Relaxed structures from a DFT study of Zn on Ga's site at the As core of the 90° Shockley partial in GaAs (F-43m)

They can include metastable forms and reference structures, such as a clean host or a free molecule. Learned potentials proposed many of the starting structures, and made any amorphous part.

The defect in the dipole's cell (As288Ga287Zn, charge -3), relaxed in r2SCAN:
576
Lattice="19.6274 -19.6999 0.0151 21.968 19.6999 -0.0305 0 0 16.0337" pbc="T T T"
Ga 22.717 -15.993 0.01
As 22.622 -13.536 0.009
Ga 17.991 -12.714 0.009
As 10.974 -10.259 0.015
As 17.963 -10.253 0.009
As 24.878 -10.23 0.006
Ga 20.282 -9.436 0.01
As 20.314 -6.981 0.014
As 27.202 -6.982 0.009
Ga 22.63 -6.154 0.013
Ga 29.506 -6.173 0.021
Ga 8.594 -6.115 0.014
Ga 15.697 -6.142 0.004
As 8.501 -3.657 0.016
As 15.823 -3.686 0.001
As 22.738 -3.704 0.019
As 29.55 -3.738 0.021
Ga 3.812 -2.864 0.01
Ga 18.185 -2.873 0.01
Ga 25.053 -2.864 0.011
As 18.518 -0.429 0.01
As 25.306 -0.424 0.03
Ga 1.117 0.416 0.02
Ga 20.842 0.414 0
As 28.149 2.803 0.017
As 35.434 2.825 -0.004
As 21.144 2.863 0.009
As 14.359 3.001 -0.003
Ga 16.644 3.747 0.007
Ga 23.486 3.691 0.011
As 30.591 6.076 0.009
As 16.714 6.182 0.008
As 23.589 6.153 0.005
Ga 32.922 6.942 -0.011
Ga 19.01 6.987 0.002
Ga 25.923 6.968 0.009
As 12.133 9.421 -0.014
As 19.027 9.434 -0.002
As 25.949 9.434 -0.002
Ga 14.431 10.218 0.021
Ga 21.325 10.261 -0.008
Ga 28.276 10.256 0.003
As 21.284 12.716 -0.018
As 28.247 12.724 -0.012
Ga 16.685 13.473 -0.021
Ga 23.585 13.542 -0.018
Ga 31.855 -2.974 0.147
As 3.457 -0.413 0.078
Ga 7.908 0.403 0.058
Ga 30.573 3.564 0.077
As 14.402 12.651 0.053
Ga 13.882 0.62 0.277
As 32.319 -0.596 0.599
Ga 11.639 0.614 1.308
As 34.658 -0.603 1.692
Ga 12.174 -6.05 1.944
As 12.236 -3.567 1.855
As 10.967 2.937 1.9
Ga 8.704 7.023 1.949
As 16.977 -16.819 2.002
Ga 19.276 -15.987 2.012
As 19.166 -13.534 2.011
As 26.046 -13.5 1.992
Ga 14.459 -12.745 2.01
Ga 21.47 -12.714 2.011
As 14.462 -10.261 2.007
As 21.436 -10.26 2.011
As 28.307 -10.249 1.993
Ga 30.618 -9.491 2.003
Ga 9.813 -9.393 2.023
Ga 16.794 -9.435 2.016
Ga 23.737 -9.428 2.013
As 30.605 -7.072 2.008
As 16.832 -6.967 2.024
As 23.763 -6.982 2.014
As 9.826 -6.897 2.014
Ga 19.168 -6.156 2.021
Ga 26.07 -6.164 2.009
As 5.027 -3.668 2.022
As 19.288 -3.698 2.033
As 26.152 -3.721 2.008
Ga 35.085 -3.002 1.974
Ga 21.624 -2.864 2.024
Ga 28.45 -2.891 2.011
Ga 14.679 -2.81 1.986
As 28.716 -0.469 1.951
As 21.883 -0.414 2.042
Ga 17.493 0.405 2.044
Ga 24.215 0.424 2.017
Ga 39.293 0.427 1.969
As 4.237 2.875 1.999
As 17.718 2.862 2.012
As 24.625 2.867 2.019
Ga 34.105 3.573 1.987
Ga 20.025 3.69 2.017
Ga 27.016 3.663 2.014
Ga 6.49 3.76 1.962
Ga 13.212 3.824 1.974
As 20.133 6.147 2.008
As 27.085 6.14 2.015
As 34.101 6.079 1.983
As 13.271 6.242 2.004
Ga 29.441 6.928 2.024
Ga 15.578 6.984 2.011
Ga 22.445 6.979 2.008
As 15.585 9.417 2.017
As 22.477 9.44 2
As 29.462 9.425 2.006
Ga 17.874 10.241 2.003
Ga 24.792 10.268 2
As 17.835 12.685 1.992
As 24.764 12.731 1.991
Ga 20.118 13.522 1.987
Ga 27.081 13.57 1.996
As 20.013 15.973 1.971
Ga 22.288 16.815 1.973
As 21.977 19.273 1.983
Ga 32.885 -6.265 2.093
Ga 7.346 -2.788 2.063
As 15.201 -0.4 2.068
Ga 4.653 0.427 2.066
As 31.724 2.739 2.09
As 32.833 -3.842 2.188
As 7.036 -0.334 2.205
Zn 30.96 0.396 2.356
As 11.75 -0.358 3.638
Ga 35.685 0.396 3.799
Ga 11.188 -2.748 3.916
As 38.089 -0.428 3.9
Ga 27.644 0.365 3.922
Ga 9.856 3.81 3.929
As 9.846 6.24 3.946
As 20.438 -16.824 4.014
Ga 22.727 -15.992 4.021
As 15.67 -13.547 4.008
As 22.617 -13.542 4.016
Ga 17.989 -12.722 4.013
Ga 24.907 -12.715 4.011
As 10.978 -10.263 4.022
As 17.967 -10.261 4.015
As 24.865 -10.271 4.014
Ga 27.161 -9.466 4.004
Ga 13.298 -9.39 4.004
Ga 20.285 -9.441 4.016
As 20.323 -6.985 4.019
As 27.157 -7.039 4.013
As 13.318 -6.899 3.985
Ga 29.467 -6.312 4.011
Ga 22.639 -6.152 4.018
Ga 15.673 -6.111 4.027
Ga 8.672 -6.001 4.025
As 29.443 -3.909 3.995
As 36.234 -3.762 3.991
As 22.753 -3.7 4.021
As 15.767 -3.645 4.041
As 8.698 -3.491 4.031
Ga 3.787 -2.876 4.015
Ga 18.15 -2.854 4.036
Ga 25.072 -2.872 4.011
As 3.451 -0.42 4.018
As 25.319 -0.422 4.015
Ga 1.133 0.421 3.995
As 28.158 2.808 4.031
As 35.404 2.849 3.962
As 14.283 2.871 3.964
As 21.149 2.868 4.025
As 7.572 3.003 3.992
Ga 16.583 3.677 4.01
Ga 23.489 3.7 4.018
Ga 37.732 3.688 3.965
As 16.686 6.13 4.011
As 23.598 6.165 4.014
Ga 32.932 6.937 3.995
Ga 12.138 7.025 4.007
Ga 18.987 6.956 4.01
Ga 25.933 6.987 4.011
As 12.13 9.448 4.011
As 19.016 9.409 4.002
As 25.971 9.46 4.004
Ga 14.441 10.201 4.025
Ga 21.314 10.246 4.003
Ga 28.304 10.299 4.002
As 14.423 12.625 4.047
As 21.277 12.702 3.991
As 28.307 12.786 3.994
Ga 16.686 13.492 3.998
Ga 23.575 13.531 3.992
As 23.462 15.985 3.98
Ga 18.848 16.822 3.96
As 18.483 -0.41 4.107
Ga 14.048 0.397 4.056
Ga 20.822 0.418 4.073
Ga 30.597 3.586 4.072
As 30.594 6.088 4.056
Ga 31.649 -3.003 4.205
Ga 8.072 0.615 4.293
As 31.108 -0.615 4.672
Ga 10.308 0.606 5.333
As 28.861 -0.62 5.801
As 34.801 -0.473 5.867
Ga 39.248 0.414 5.917
As 10.939 2.929 5.911
As 16.954 -16.827 6.004
Ga 19.262 -16 6.015
As 19.158 -13.542 6.02
As 26.043 -13.498 6.03
Ga 14.497 -12.711 6.012
Ga 21.464 -12.721 6.022
As 21.43 -10.266 6.023
As 28.309 -10.252 6.008
As 14.48 -10.238 6.004
Ga 30.612 -9.47 6.032
Ga 9.815 -9.395 6.025
Ga 16.81 -9.426 6.017
Ga 23.733 -9.436 6.017
As 16.851 -6.966 6.016
As 23.757 -6.989 6.024
As 30.603 -7.047 6.037
As 9.825 -6.9 6.027
Ga 19.186 -6.153 6.023
Ga 26.065 -6.19 6.021
Ga 12.17 -6.052 6.009
As 5.002 -3.699 6.011
As 19.314 -3.699 6.025
As 26.129 -3.749 6.027
As 12.222 -3.564 6.01
Ga 28.436 -3.019 5.996
Ga 21.655 -2.865 6.031
Ga 35.074 -2.934 5.976
Ga 7.305 -2.809 6.014
As 21.976 -0.418 6.047
Ga 24.306 0.427 6.041
As 4.232 2.88 6.014
As 17.693 2.862 6.026
As 24.628 2.876 6.027
Ga 13.231 3.719 5.977
Ga 20.015 3.684 6.024
Ga 27.001 3.678 6.007
Ga 34.222 3.664 6.011
Ga 6.495 3.763 6.022
As 20.125 6.145 6.018
As 34.149 6.14 5.997
As 13.256 6.167 5.996
As 27.082 6.15 6.019
Ga 8.708 7.013 5.968
Ga 15.56 6.953 6.013
Ga 22.44 6.972 6.016
Ga 29.426 6.969 6.031
As 15.581 9.39 6.02
As 22.472 9.432 6.009
As 29.455 9.451 6.015
Ga 17.872 10.222 6.003
Ga 24.788 10.256 6.008
As 17.842 12.667 5.99
As 24.753 12.716 5.997
Ga 20.118 13.529 5.99
Ga 27.068 13.546 5.993
As 20.012 15.986 5.968
Ga 22.29 16.826 5.98
As 21.981 19.286 5.963
Ga 32.904 -6.288 6.061
As 32.868 -3.867 6.105
Ga 14.633 -2.781 6.068
As 6.752 -0.398 6.096
Ga 4.474 0.417 6.055
Ga 17.304 0.418 6.1
As 31.905 2.797 6.103
As 14.912 -0.33 6.213
Ga 32.53 0.38 6.337
As 10.197 -0.384 7.641
Ga 10.81 -2.772 7.916
Ga 35.911 0.363 7.87
Ga 9.87 3.779 7.931
As 20.428 -16.824 8.023
Ga 22.717 -15.993 8.027
As 15.675 -13.538 8.021
As 22.622 -13.535 8.026
Ga 17.993 -12.714 8.027
Ga 24.904 -12.67 8.021
As 10.979 -10.254 8.032
As 17.968 -10.251 8.027
As 24.88 -10.229 8.023
Ga 13.31 -9.418 8.013
Ga 20.288 -9.432 8.028
Ga 27.184 -9.421 8.012
As 20.327 -6.973 8.032
As 27.206 -6.979 8.027
As 13.352 -6.942 7.992
Ga 29.515 -6.186 8.043
Ga 8.594 -6.115 8.033
Ga 15.701 -6.139 8.023
Ga 22.648 -6.145 8.033
As 36.238 -3.794 7.963
As 8.5 -3.657 8.034
As 15.829 -3.683 8.021
As 22.774 -3.688 8.038
As 29.564 -3.739 8.041
Ga 3.81 -2.864 8.027
Ga 18.192 -2.868 8.033
Ga 25.106 -2.86 8.041
As 18.532 -0.424 8.037
As 25.516 -0.42 7.98
As 38.226 -0.438 7.954
Ga 1.111 0.416 8.034
Ga 20.863 0.415 8.036
Ga 27.932 0.388 7.976
As 28.196 2.844 7.997
As 35.439 2.812 7.999
As 7.627 2.884 8.002
As 21.149 2.866 8.03
As 14.357 3.003 8.015
Ga 23.491 3.695 8.033
Ga 37.741 3.697 7.994
Ga 16.641 3.752 8.027
As 30.602 6.104 8.026
As 9.839 6.212 7.968
As 16.711 6.186 8.025
As 23.589 6.155 8.025
Ga 32.938 6.95 8.004
Ga 12.137 6.992 7.998
Ga 19.007 6.991 8.02
Ga 25.925 6.963 8.027
As 12.131 9.42 8.01
As 19.025 9.438 8.015
As 25.95 9.43 8.016
Ga 14.438 10.189 8.023
Ga 21.323 10.264 8.01
Ga 28.275 10.257 8.023
As 14.417 12.614 8.041
As 21.282 12.719 7.999
As 28.246 12.725 8.007
Ga 16.689 13.467 7.987
Ga 23.584 13.544 8
As 23.476 15.999 7.988
Ga 18.853 16.799 7.974
As 3.453 -0.412 8.094
Ga 7.908 0.402 8.076
Ga 30.602 3.611 8.06
Ga 31.885 -3.026 8.163
Ga 13.876 0.623 8.298
As 32.452 -0.638 8.576
Ga 11.635 0.616 9.328
As 34.713 -0.626 9.751
As 12.236 -3.567 9.872
As 10.965 2.938 9.918
As 16.975 -16.821 10.02
Ga 19.276 -15.987 10.029
As 19.168 -13.532 10.029
As 26.045 -13.498 10.01
Ga 14.466 -12.747 10.028
Ga 21.472 -12.71 10.029
As 14.466 -10.261 10.024
As 21.443 -10.254 10.029
As 28.305 -10.247 10.014
Ga 30.612 -9.482 10.027
Ga 9.816 -9.394 10.042
Ga 16.798 -9.432 10.033
Ga 23.746 -9.418 10.032
As 30.601 -7.061 10.043
As 16.841 -6.963 10.041
As 23.782 -6.968 10.034
As 9.826 -6.898 10.031
Ga 12.174 -6.05 9.961
Ga 19.18 -6.15 10.039
Ga 26.091 -6.143 10.034
As 5.025 -3.668 10.04
As 19.311 -3.69 10.047
As 26.206 -3.692 10.044
Ga 35.124 -3.035 9.985
Ga 21.657 -2.856 10.042
Ga 14.679 -2.808 10.002
As 21.992 -0.41 10.034
Ga 24.376 0.409 10.016
Ga 39.276 0.423 9.978
As 4.236 2.876 10.016
As 17.718 2.868 10.03
As 24.655 2.864 10.027
Ga 27.042 3.643 10.046
Ga 34.148 3.567 10.004
Ga 20.026 3.695 10.034
Ga 6.489 3.761 9.98
Ga 13.209 3.825 9.992
As 27.097 6.124 10.025
As 34.104 6.074 10.001
As 13.27 6.243 10.023
As 20.131 6.152 10.025
Ga 29.445 6.929 10.05
Ga 8.703 7.025 9.968
Ga 15.577 6.986 10.03
Ga 22.444 6.981 10.027
As 15.583 9.417 10.036
As 22.475 9.442 10.017
As 29.464 9.425 10.024
Ga 17.871 10.243 10.019
Ga 24.791 10.267 10.018
As 17.832 12.688 10.008
As 24.762 12.73 10.008
Ga 20.115 13.524 10.003
Ga 27.079 13.57 10.014
As 20.007 15.976 9.985
Ga 22.283 16.816 9.989
As 21.966 19.274 9.995
Ga 32.908 -6.337 10.08
As 32.903 -3.937 10.147
Ga 28.53 -2.889 10.071
Ga 7.343 -2.788 10.08
As 15.2 -0.398 10.083
As 28.857 -0.439 10.053
Ga 4.65 0.427 10.082
Ga 17.491 0.41 10.059
As 31.723 2.792 10.102
As 7.034 -0.334 10.222
Ga 31.197 0.384 10.353
As 11.748 -0.359 11.654
Ga 11.187 -2.748 11.932
As 38.102 -0.431 11.928
Ga 35.706 0.391 11.87
Ga 9.855 3.811 11.947
As 20.437 -16.822 12.032
Ga 22.727 -15.989 12.038
As 15.671 -13.549 12.028
As 22.62 -13.537 12.033
Ga 17.99 -12.721 12.031
Ga 24.911 -12.706 12.029
As 10.98 -10.266 12.039
As 17.97 -10.26 12.032
As 24.873 -10.26 12.032
Ga 13.299 -9.391 12.02
Ga 20.29 -9.437 12.033
Ga 27.169 -9.443 12.024
As 20.333 -6.98 12.036
As 27.175 -7.012 12.039
As 13.32 -6.9 12
Ga 29.474 -6.234 12.045
Ga 15.676 -6.11 12.041
Ga 22.65 -6.142 12.038
Ga 8.671 -6.002 12.041
As 36.238 -3.768 12.026
As 22.781 -3.691 12.04
As 8.697 -3.492 12.047
Ga 3.783 -2.876 12.032
Ga 18.156 -2.851 12.044
As 3.446 -0.419 12.033
As 25.429 -0.417 12.048
Ga 1.127 0.421 12.009
As 35.404 2.842 11.997
As 14.283 2.872 11.979
As 21.16 2.867 12.032
As 7.571 3.004 12.009
Ga 16.582 3.682 12.027
Ga 23.504 3.69 12.034
Ga 37.733 3.685 11.988
As 16.683 6.137 12.032
As 9.846 6.241 11.964
As 23.602 6.157 12.025
Ga 32.936 6.933 12.018
Ga 12.137 7.028 12.024
Ga 18.985 6.96 12.028
Ga 25.939 6.975 12.027
As 19.012 9.412 12.02
As 12.13 9.452 12.029
As 25.973 9.451 12.017
Ga 14.442 10.201 12.05
Ga 21.311 10.248 12.02
Ga 28.303 10.296 12.021
As 21.272 12.705 12.009
As 28.306 12.784 12.011
Ga 16.685 13.488 12.019
Ga 23.572 13.531 12.008
As 23.456 15.986 11.997
Ga 18.85 16.817 11.983
As 29.522 -3.824 12.073
As 15.771 -3.643 12.053
Ga 31.807 -3.017 12.124
Ga 25.108 -2.858 12.054
As 18.507 -0.408 12.101
Ga 14.046 0.398 12.07
Ga 20.859 0.414 12.052
As 28.17 2.81 12.073
Ga 30.584 3.577 12.135
As 30.601 6.08 12.075
As 14.422 12.621 12.075
Ga 27.806 0.337 12.15
Ga 8.071 0.615 12.309
As 31.463 -0.683 12.448
Ga 10.307 0.607 13.349
As 34.855 -0.472 13.943
Ga 39.257 0.413 13.946
As 10.939 2.929 13.927
As 16.953 -16.828 14.027
Ga 19.26 -15.999 14.034
As 19.159 -13.541 14.038
As 26.044 -13.495 14.046
Ga 14.491 -12.717 14.031
Ga 21.466 -12.718 14.039
As 21.434 -10.261 14.04
As 14.477 -10.242 14.021
As 28.311 -10.247 14.024
Ga 30.612 -9.456 14.046
Ga 9.815 -9.397 14.042
Ga 16.807 -9.429 14.033
Ga 23.737 -9.425 14.034
As 16.848 -6.968 14.03
As 23.768 -6.977 14.044
As 9.825 -6.902 14.042
Ga 19.183 -6.155 14.036
Ga 26.075 -6.151 14.044
Ga 12.17 -6.053 14.024
As 5 -3.699 14.027
As 19.309 -3.701 14.034
As 12.223 -3.564 14.024
Ga 21.649 -2.867 14.037
Ga 35.083 -2.93 14.017
Ga 7.304 -2.809 14.029
Ga 28.469 -2.824 14.05
As 21.962 -0.421 14.042
Ga 24.289 0.417 14.035
As 4.232 2.881 14.03
As 17.696 2.861 14.036
As 24.633 2.869 14.043
Ga 13.232 3.719 13.993
Ga 20.019 3.68 14.032
Ga 34.198 3.652 14.041
Ga 6.495 3.765 14.038
As 20.128 6.142 14.031
As 27.082 6.15 14.038
As 34.143 6.13 14.02
As 13.257 6.167 14.012
Ga 8.709 7.017 13.984
Ga 15.558 6.962 14.037
Ga 22.444 6.968 14.029
As 22.473 9.429 14.022
As 29.457 9.445 14.03
Ga 17.87 10.224 14.025
Ga 24.788 10.252 14.02
As 17.838 12.668 14.015
As 24.753 12.714 14.01
Ga 20.114 13.53 14.011
Ga 27.067 13.546 14.009
As 20.008 15.986 13.995
Ga 22.287 16.826 14
As 21.988 19.286 13.984
As 30.604 -7.034 14.054
Ga 32.903 -6.267 14.09
As 32.873 -3.851 14.137
As 26.181 -3.713 14.061
Ga 14.634 -2.781 14.079
As 28.979 -0.462 14.114
As 6.751 -0.398 14.112
Ga 4.472 0.417 14.07
Ga 17.314 0.416 14.098
As 31.889 2.762 14.135
Ga 27.011 3.677 14.061
Ga 29.427 6.96 14.055
As 15.576 9.401 14.052
As 14.919 -0.331 14.221
Ga 32.553 0.34 14.322
As 10.198 -0.383 15.656
Ga 10.812 -2.772 15.931
Ga 35.947 0.387 15.912
Ga 9.871 3.78 15.947
As 20.429 -16.825 16.041
As 15.674 -13.534 16.04
Ga 24.903 -12.671 16.037
Ga 13.305 -9.421 16.029
Ga 27.182 -9.421 16.027
As 13.348 -6.945 16.007
As 36.23 -3.792 16.006
As 38.246 -0.437 15.99
Ga 27.659 0.335 15.959
As 7.628 2.885 16.018
Ga 37.734 3.703 16.013
As 9.841 6.213 15.982
Ga 12.139 6.992 16.012
As 23.478 15.998 16.004
Ga 18.847 16.799 16.005
